Relaxed structures from a DFT study of a free-standing (111) film of 5 cation layers cut from polar orthorhombic (Pca21) ZrO2; polar axis c, with 2 H2O taken up on each face per 46 Å² cell

They can include metastable forms, forms that only their symmetry keeps from distorting, and reference structures, such as a clean host or a free molecule. Many lattices were held, and may come from another functional. Learned potentials proposed many of the starting structures, and made any amorphous part.

A film (8 H, 44 O and 20 Zr atoms), relaxed in r2SCAN+rVV10:
72
Lattice="7.1749 0 0 3.5716 6.3778 0 0 0 31" pbc="T T F"
H 3.5 3.615 6.979
H 5.984 4.361 7.126
O 3.618 4.543 7.203
O 6.628 4.875 7.625
H 8.619 5.98 7.555
H 5.363 6.127 7.824
O 1.15 0.196 8.421
O 8.824 6.07 8.495
O 3.6 2.449 8.824
O 7.021 2.518 9.247
Zr 3.504 4.831 9.194
Zr 1.839 1.748 9.589
Zr 7.161 4.668 9.577
Zr 5.277 1.554 9.665
O 9.036 3.876 10.092
O 5.193 4.293 10.2
O 3.388 0.27 10.287
O 6.621 0.116 10.581
O 1.599 1.614 11.576
O 4.796 2.003 11.556
O 7.195 4.546 11.842
Zr 3.47 0.462 12.416
O 3.406 4.484 12.413
Zr 5.378 3.744 12.502
Zr 7.135 0.282 12.589
Zr 8.847 3.482 12.621
O 6.957 2.287 13.239
O 5.39 5.843 13.155
O 8.771 6.334 13.282
O 2.98 2.086 13.637
O 5.161 3.575 14.541
O 8.335 4.017 14.512
O 7.199 0.197 14.849
O 3.396 0.101 15.394
Zr 7.04 2.468 15.381
Zr 8.953 5.731 15.513
Zr 3.557 2.288 15.621
Zr 5.237 5.441 15.587
O 5.396 1.461 16.168
O 3.351 4.287 16.221
O 1.591 1.999 16.29
O 6.541 4.077 16.63
O 8.746 5.581 17.549
O 4.709 6.012 17.481
O 3.598 2.219 17.837
O 6.956 2.095 18.413
Zr 3.439 4.453 18.383
Zr 1.763 1.355 18.457
Zr 5.214 1.086 18.598
Zr 7.118 4.276 18.628
O 8.953 3.452 19.14
O 6.904 6.294 19.146
O 5.161 3.993 19.307
O 10.121 6.091 19.616
O 1.618 1.171 20.51
O 4.661 1.618 20.499
O 7.207 4.316 20.877
Zr 3.371 0.069 21.303
O 3.274 4.099 21.414
Zr 10.663 6.334 21.528
Zr 8.757 2.998 21.626
Zr 5.333 3.375 21.567
O 6.883 1.945 22.001
O 5.264 5.51 22.093
O 8.735 6.125 22.431
O 2.849 1.582 22.688
H 8.597 5.312 23.023
H 3.541 1.982 23.262
O 4.944 3.098 23.533
O 8.415 3.831 23.464
H 7.691 3.528 24.021
H 4.46 3.783 24.004

A film (8 H, 44 O and 20 Zr atoms), relaxed in r2SCAN+rVV10:
72
Lattice="7.1749 0 0 3.5716 6.3778 0 0 0 31" pbc="T T F"
H 3.517 3.619 7.006
H 5.972 4.378 7.167
O 3.643 4.546 7.233
H 8.608 5.984 7.589
O 6.626 4.883 7.664
H 5.361 6.138 7.858
O 1.145 0.206 8.454
O 8.825 6.07 8.526
O 3.602 2.455 8.856
Zr 3.506 4.834 9.223
O 7.019 2.524 9.289
Zr 1.84 1.754 9.624
Zr 7.161 4.673 9.614
Zr 5.276 1.555 9.699
O 9.038 3.88 10.125
O 5.191 4.306 10.238
O 3.388 0.277 10.319
O 6.616 0.118 10.615
O 1.597 1.617 11.609
O 4.79 2.011 11.588
O 7.195 4.552 11.874
Zr 3.468 0.469 12.451
Zr 5.377 3.749 12.533
O 3.404 4.489 12.453
Zr 7.135 0.287 12.622
Zr 8.845 3.486 12.656
O 5.391 5.846 13.192
O 6.955 2.292 13.269
O 8.768 6.345 13.316
O 2.973 2.089 13.673
O 8.326 4.026 14.543
O 5.159 3.574 14.572
O 7.199 0.203 14.881
O 3.392 0.106 15.433
Zr 7.036 2.472 15.416
Zr 8.952 5.736 15.545
Zr 5.235 5.439 15.611
Zr 3.557 2.292 15.658
O 5.395 1.462 16.204
O 3.351 4.294 16.248
O 1.588 2.013 16.323
O 6.534 4.08 16.665
O 4.706 6.016 17.508
O 8.745 5.57 17.581
O 3.593 2.227 17.869
Zr 3.433 4.467 18.413
Zr 1.768 1.342 18.479
O 6.96 2.101 18.452
Zr 5.214 1.09 18.642
Zr 7.11 4.287 18.666
O 8.958 3.451 19.222
O 6.925 6.295 19.198
O 5.155 4.017 19.322
O 10.1 6.083 19.666
O 1.6 1.159 20.508
O 4.651 1.67 20.517
O 7.189 4.291 20.914
Zr 3.416 0.079 21.39
Zr 8.747 2.966 21.517
O 3.273 4.081 21.495
Zr 5.309 3.408 21.603
Zr 10.61 6.325 21.607
O 6.927 1.967 22.09
O 5.267 5.507 22.131
O 8.72 6.126 22.407
O 2.764 1.615 22.712
H 3.446 2.087 23.257
H 8.507 4.891 23.3
O 4.899 2.942 23.544
O 8.425 3.903 23.549
H 5.456 2.213 23.841
H 7.582 3.751 23.994

A film (8 H, 44 O and 20 Zr atoms), relaxed in r2SCAN+rVV10:
72
Lattice="7.1749 0 0 3.5716 6.3778 0 0 0 31.4" pbc="T T F"
H 3.588 5.255 6.998
H 6.039 4.313 7.519
O 3.6 4.485 7.574
O 6.631 4.904 7.999
H 8.472 5.981 7.957
H 5.446 6.102 8.254
O 1.175 0.202 8.771
O 8.825 6.083 8.852
O 3.611 2.476 9.24
Zr 3.505 4.826 9.548
O 7.023 2.524 9.606
Zr 5.276 1.561 10.034
Zr 1.845 1.76 9.952
Zr 7.164 4.667 9.972
O 9.032 3.886 10.469
O 5.197 4.304 10.573
O 3.391 0.275 10.655
O 6.628 0.105 10.936
O 1.6 1.619 11.94
O 4.816 1.997 11.933
O 7.194 4.548 12.215
Zr 3.47 0.467 12.787
O 3.407 4.485 12.786
Zr 7.132 0.285 12.948
Zr 5.375 3.745 12.872
Zr 8.848 3.482 12.993
O 5.388 5.849 13.522
O 6.963 2.287 13.61
O 8.771 6.331 13.647
O 2.984 2.089 14.005
O 5.165 3.576 14.909
O 8.335 4.019 14.883
O 7.199 0.2 15.217
O 3.396 0.103 15.759
Zr 7.041 2.468 15.753
Zr 5.237 5.442 15.948
Zr 8.955 5.733 15.88
Zr 3.559 2.29 15.995
O 5.396 1.462 16.538
O 3.356 4.292 16.586
O 1.594 2.005 16.659
O 6.539 4.079 17
O 4.717 6.013 17.847
O 8.749 5.572 17.916
O 3.596 2.224 18.208
Zr 3.44 4.465 18.747
Zr 1.772 1.343 18.824
O 6.965 2.098 18.785
Zr 5.218 1.086 18.981
Zr 7.109 4.284 18.997
O 6.927 6.289 19.535
O 8.958 3.46 19.556
O 5.155 4.011 19.667
O 10.119 6.084 19.996
O 1.633 1.185 20.856
O 4.663 1.653 20.857
O 7.183 4.284 21.25
Zr 3.415 0.067 21.724
O 3.276 4.067 21.842
Zr 8.752 2.978 21.86
Zr 5.324 3.391 21.942
Zr 10.585 6.326 21.945
O 6.912 1.956 22.391
O 5.253 5.526 22.456
O 8.707 6.073 22.734
O 2.823 1.625 23.063
H 3.486 2.019 23.66
H 8.393 4.819 23.697
O 5.084 3.162 23.948
O 8.318 3.835 23.912
H 7.423 3.626 24.229
H 4.614 3.868 24.402

A film (8 H, 44 O and 20 Zr atoms), relaxed in r2SCAN+rVV10:
72
Lattice="7.1749 0 0 3.5716 6.3778 0 0 0 31.1" pbc="T T F"
H 3.33 3.675 7.027
H 6.918 3.714 7.024
O 3.333 4.568 7.38
O 6.919 4.594 7.407
H 5.163 5.929 7.623
H 8.692 5.927 7.622
O 5.115 6.148 8.564
O 8.725 6.147 8.564
O 3.341 2.369 8.961
O 6.928 2.378 8.974
Zr 3.339 4.703 9.379
Zr 6.928 4.7 9.414
Zr 1.545 1.615 9.645
Zr 5.133 1.614 9.643
O 5.127 3.891 10.085
O 8.727 3.889 10.08
O 3.354 0.185 10.446
O 6.943 0.181 10.439
O 1.552 1.711 11.644
O 5.147 1.712 11.641
O 3.339 4.43 11.982
O 6.929 4.422 11.961
Zr 3.356 0.363 12.512
Zr 6.945 0.362 12.499
Zr 5.133 3.608 12.543
Zr 8.72 3.608 12.552
O 5.136 5.9 13.1
O 8.722 5.91 13.103
O 3.352 2.247 13.418
O 6.937 2.244 13.423
O 5.145 3.743 14.597
O 8.713 3.756 14.594
O 3.353 0.087 14.906
O 6.954 0.108 14.897
Zr 6.942 2.432 15.475
Zr 3.38 2.45 15.471
Zr 5.127 5.624 15.495
Zr 8.735 5.637 15.495
O 1.582 1.603 16.075
O 5.154 1.56 16.052
O 3.344 4.31 16.368
O 6.914 4.323 16.387
O 5.004 5.831 17.54
O 8.777 5.782 17.549
O 3.408 2.231 17.841
O 6.937 2.147 17.861
Zr 1.619 1.337 18.362
Zr 7.025 4.471 18.428
Zr 5.146 1.301 18.477
Zr 3.381 4.496 18.466
O 8.758 3.565 19.004
O 5.223 3.748 19.106
O 3.368 0.005 19.171
O 6.806 0.015 19.408
O 1.671 1.355 20.429
O 4.805 1.623 20.493
O 3.307 4.193 20.919
O 7.153 4.445 20.867
Zr 3.378 0.188 21.257
Zr 7.078 0.177 21.385
Zr 5.343 3.484 21.444
Zr 8.768 3.167 21.466
O 6.945 2.113 21.961
O 5.176 5.646 21.972
O 8.787 6.192 22.332
O 2.857 1.742 22.576
H 8.703 5.396 22.964
H 3.516 2.182 23.164
O 4.841 3.277 23.388
O 8.675 3.963 23.366
H 4.439 4.006 23.866
H 8.183 3.544 24.076
